Relaxed structures: Fm-3m Cu(100) on Pbcn CaNb2O6(010)

12 cells of Cu(100) on 1 of CaNb2O6(010), with [011] along [001]; the film is strained by +3.1% and −1.1% in the plane and −1.4% along its normal. The learned potential PET-MAD placed the film on the substrate, for up to three pairs of terminations. DFT then relaxed up to 6 Å on each side of the interface, with the rest of the substrate held and the rest of the film rigid, and the same atoms of each slab alone.

The interface (Ca14Cu84Nb28O84), relaxed in r2SCAN+rVV10:
210
Lattice="5.2063 0 0 0 14.9812 0 0 0 44.8" pbc="T T F"
O 0.32 1.59 6.652
O 2.274 13.392 6.654
O 4.796 6.008 6.897
O 3.007 8.973 6.894
O 2.954 3.638 7.091
O 4.852 11.348 7.09
Nb 1.454 2.492 7.676
Ca 1.3 7.485 7.662
Nb 1.143 12.488 7.682
Ca 3.902 14.978 7.855
Nb 4.035 4.93 8.079
Nb 3.771 10.048 8.075
O 0.427 3.802 8.596
O 2.174 11.177 8.596
O 2.224 1.213 8.689
O 2.556 5.975 8.744
O 0.049 9.008 8.738
O 0.377 13.768 8.695
O 5.184 6.03 9.588
O 2.627 8.95 9.586
O 4.765 1.37 9.717
O 3.041 13.609 9.714
O 3.139 3.835 9.989
O 4.67 11.148 9.989
Nb 1.456 5.067 10.297
Nb 1.146 9.915 10.293
Ca 1.302 -0.001 10.499
Ca 3.904 7.488 10.814
Nb 4.148 2.488 10.971
Nb 3.663 12.495 10.97
O 0.608 3.67 11.328
O 1.998 11.311 11.325
O 2.091 6.205 11.513
O 0.514 8.775 11.51
O 2.679 1.481 11.679
O 5.131 13.501 11.68
O 0.059 1.481 12.456
O 2.544 13.5 12.456
O 4.716 6.162 12.608
O 3.093 8.819 12.608
O 3.25 3.636 12.858
O 4.56 11.345 12.858
Nb 1.562 2.472 13.141
Nb 1.041 12.509 13.141
Ca 1.302 7.491 13.354
Ca 3.905 0 13.647
Nb 4.165 5.018 13.86
Nb 3.644 9.963 13.86
O 0.647 3.854 14.144
O 1.956 11.127 14.144
O 2.113 1.329 14.393
O 0.49 13.652 14.393
O 2.663 6.01 14.545
O 5.147 8.972 14.545
O 0.059 6.01 15.324
O 2.544 8.972 15.324
O 4.716 1.329 15.476
O 3.093 13.652 15.476
O 3.25 3.854 15.726
O 4.56 11.127 15.726
Nb 1.562 5.018 16.009
Nb 1.041 9.963 16.009
Ca 1.302 0 16.222
Ca 3.905 7.491 16.516
Nb 4.165 2.472 16.729
Nb 3.644 12.509 16.729
O 0.647 3.636 17.012
O 1.956 11.345 17.012
O 2.113 6.162 17.261
O 0.49 8.819 17.261
O 2.663 1.481 17.413
O 5.147 13.5 17.413
O 0.059 1.481 18.193
O 2.544 13.5 18.193
O 4.716 6.162 18.345
O 3.093 8.819 18.345
O 3.25 3.636 18.594
O 4.56 11.345 18.594
Nb 1.562 2.472 18.877
Nb 1.041 12.509 18.877
Ca 1.302 7.491 19.09
Ca 3.905 0 19.384
Nb 4.165 5.018 19.597
Nb 3.644 9.963 19.597
O 0.647 3.854 19.88
O 1.956 11.127 19.88
O 2.113 1.329 20.13
O 0.49 13.652 20.13
O 2.663 6.01 20.282
O 5.147 8.972 20.282
O 0.047 6.004 21.087
O 2.556 8.976 21.087
O 4.73 1.331 21.174
O 3.08 13.652 21.175
O 4.562 11.133 21.449
O 3.248 3.848 21.451
Nb 1.564 5.013 21.741
Nb 1.039 9.967 21.74
Ca 1.301 0.001 21.95
Ca 3.905 7.489 22.313
Nb 4.156 2.446 22.439
Nb 3.656 12.535 22.437
O 0.647 3.633 22.765
O 1.958 11.345 22.762
O 2.125 6.161 22.984
O 0.478 8.82 22.985
O 2.685 1.444 23.12
O 5.13 13.532 23.119
O 0.077 1.433 23.877
O 2.533 13.542 23.881
O 3.2 3.605 24.297
O 4.74 6.213 24.255
O 3.074 8.76 24.261
O 4.613 11.369 24.291
Nb 1.522 2.511 24.594
Nb 1.087 12.463 24.591
Ca 1.3 7.491 24.815
Ca 3.908 14.979 24.94
Nb 4.024 4.998 25.355
Nb 3.789 9.983 25.353
O 0.443 3.662 25.641
O 2.162 11.307 25.638
O 2.19 1.357 25.834
O 0.416 13.614 25.831
O 2.465 5.82 25.878
O 0.139 9.163 25.892
Cu 5.179 3.72 27.705
Cu 2.641 11.188 27.709
Cu 2.655 1.209 27.756
Cu 2.638 6.239 27.768
Cu 5.201 6.175 27.835
Cu 2.622 8.734 27.838
Cu 5.188 8.663 27.765
Cu 5.165 13.697 27.755
Cu 0.002 1.215 27.887
Cu 2.637 3.719 27.879
Cu 5.185 11.185 27.874
Cu 2.614 13.692 27.887
Cu 1.312 2.473 29.52
Cu 3.919 2.464 29.529
Cu 1.311 4.956 29.541
Cu 3.926 4.955 29.536
Cu 1.308 7.452 29.507
Cu 3.913 7.453 29.537
Cu 1.305 9.949 29.541
Cu 3.898 9.951 29.536
Cu 1.303 12.433 29.518
Cu 3.906 12.442 29.527
Cu 1.308 14.943 29.536
Cu 3.911 14.944 29.526
Cu 0.01 1.212 31.288
Cu 2.61 1.211 31.278
Cu 0.009 3.707 31.285
Cu 2.614 3.705 31.291
Cu 0.012 6.202 31.293
Cu 2.61 6.208 31.271
Cu 0.007 8.697 31.272
Cu 2.604 8.703 31.293
Cu 0.003 11.2 31.291
Cu 2.607 11.199 31.284
Cu 0.006 13.695 31.278
Cu 2.607 13.692 31.288
Cu 1.308 2.459 33.033
Cu 3.912 2.459 33.033
Cu 1.308 4.955 33.033
Cu 3.912 4.955 33.033
Cu 1.308 7.452 33.033
Cu 3.912 7.452 33.033
Cu 1.308 9.949 33.033
Cu 3.912 9.949 33.033
Cu 1.308 12.446 33.033
Cu 3.912 12.446 33.033
Cu 1.308 14.943 33.033
Cu 3.912 14.943 33.033
Cu 0.007 1.211 34.76
Cu 2.61 1.211 34.76
Cu 0.007 3.708 34.76
Cu 2.61 3.708 34.76
Cu 0.007 6.204 34.76
Cu 2.61 6.204 34.76
Cu 0.007 8.701 34.76
Cu 2.61 8.701 34.76
Cu 0.007 11.198 34.76
Cu 2.61 11.198 34.76
Cu 0.007 13.695 34.76
Cu 2.61 13.695 34.76
Cu 1.308 2.457 36.516
Cu 3.911 2.457 36.516
Cu 1.308 4.954 36.516
Cu 3.911 4.954 36.516
Cu 1.308 7.451 36.516
Cu 3.911 7.451 36.516
Cu 1.308 9.948 36.516
Cu 3.911 9.948 36.516
Cu 1.308 12.445 36.516
Cu 3.911 12.445 36.516
Cu 1.308 14.942 36.516
Cu 3.911 14.942 36.516
Cu 0.007 1.209 38.208
Cu 2.61 1.209 38.208
Cu 0.007 3.706 38.208
Cu 2.61 3.706 38.208
Cu 0.007 6.203 38.208
Cu 2.61 6.203 38.208
Cu 0.007 8.7 38.208
Cu 2.61 8.7 38.208
Cu 0.007 11.196 38.208
Cu 2.61 11.196 38.208
Cu 0.007 13.693 38.208
Cu 2.61 13.693 38.208

The strained slab of Fm-3m Cu(100) alone (Cu84), relaxed in r2SCAN+rVV10:
84
Lattice="5.2063 0 0 0 14.9812 0 0 0 24" pbc="T T F"
Cu 0.009 1.203 6.793
Cu 2.612 1.203 6.793
Cu 0.01 3.699 6.793
Cu 2.614 3.7 6.793
Cu 0.009 6.197 6.793
Cu 2.613 6.196 6.793
Cu 0.01 8.694 6.793
Cu 2.613 8.693 6.793
Cu 0.015 11.191 6.793
Cu 2.617 11.19 6.793
Cu 0.011 13.687 6.793
Cu 2.612 13.688 6.792
Cu 1.311 2.452 8.495
Cu 3.914 2.451 8.495
Cu 1.312 4.948 8.495
Cu 3.915 4.948 8.495
Cu 1.311 7.445 8.495
Cu 3.914 7.445 8.495
Cu 1.314 9.942 8.495
Cu 3.917 9.942 8.494
Cu 1.314 12.439 8.495
Cu 3.917 12.439 8.494
Cu 1.311 14.936 8.495
Cu 3.914 14.935 8.494
Cu 0.01 1.203 10.251
Cu 2.614 1.203 10.251
Cu 0.009 3.7 10.251
Cu 2.613 3.7 10.251
Cu 0.01 6.197 10.252
Cu 2.614 6.197 10.251
Cu 0.011 8.694 10.251
Cu 2.614 8.694 10.252
Cu 0.012 11.191 10.252
Cu 2.615 11.19 10.252
Cu 0.01 13.688 10.251
Cu 2.614 13.687 10.252
Cu 1.312 2.452 12.002
Cu 3.915 2.452 12.002
Cu 1.312 4.949 12.002
Cu 3.915 4.949 12.002
Cu 1.312 7.445 12.002
Cu 3.915 7.445 12.002
Cu 1.312 9.942 12.002
Cu 3.915 9.942 12.002
Cu 1.312 12.439 12.002
Cu 3.915 12.439 12.002
Cu 1.312 14.936 12.002
Cu 3.915 14.936 12.002
Cu 0.011 1.204 13.729
Cu 2.614 1.204 13.729
Cu 0.011 3.701 13.729
Cu 2.614 3.701 13.729
Cu 0.011 6.198 13.729
Cu 2.614 6.198 13.729
Cu 0.011 8.694 13.729
Cu 2.614 8.694 13.729
Cu 0.011 11.191 13.729
Cu 2.614 11.191 13.729
Cu 0.011 13.688 13.729
Cu 2.614 13.688 13.729
Cu 1.312 2.45 15.485
Cu 3.915 2.45 15.485
Cu 1.312 4.947 15.485
Cu 3.915 4.947 15.485
Cu 1.312 7.444 15.485
Cu 3.915 7.444 15.485
Cu 1.312 9.941 15.485
Cu 3.915 9.941 15.485
Cu 1.312 12.438 15.485
Cu 3.915 12.438 15.485
Cu 1.312 14.935 15.485
Cu 3.915 14.935 15.485
Cu 0.011 1.202 17.177
Cu 2.614 1.202 17.177
Cu 0.011 3.699 17.177
Cu 2.614 3.699 17.177
Cu 0.011 6.196 17.177
Cu 2.614 6.196 17.177
Cu 0.011 8.693 17.177
Cu 2.614 8.693 17.177
Cu 0.011 11.19 17.177
Cu 2.614 11.19 17.177
Cu 0.011 13.686 17.177
Cu 2.614 13.686 17.177
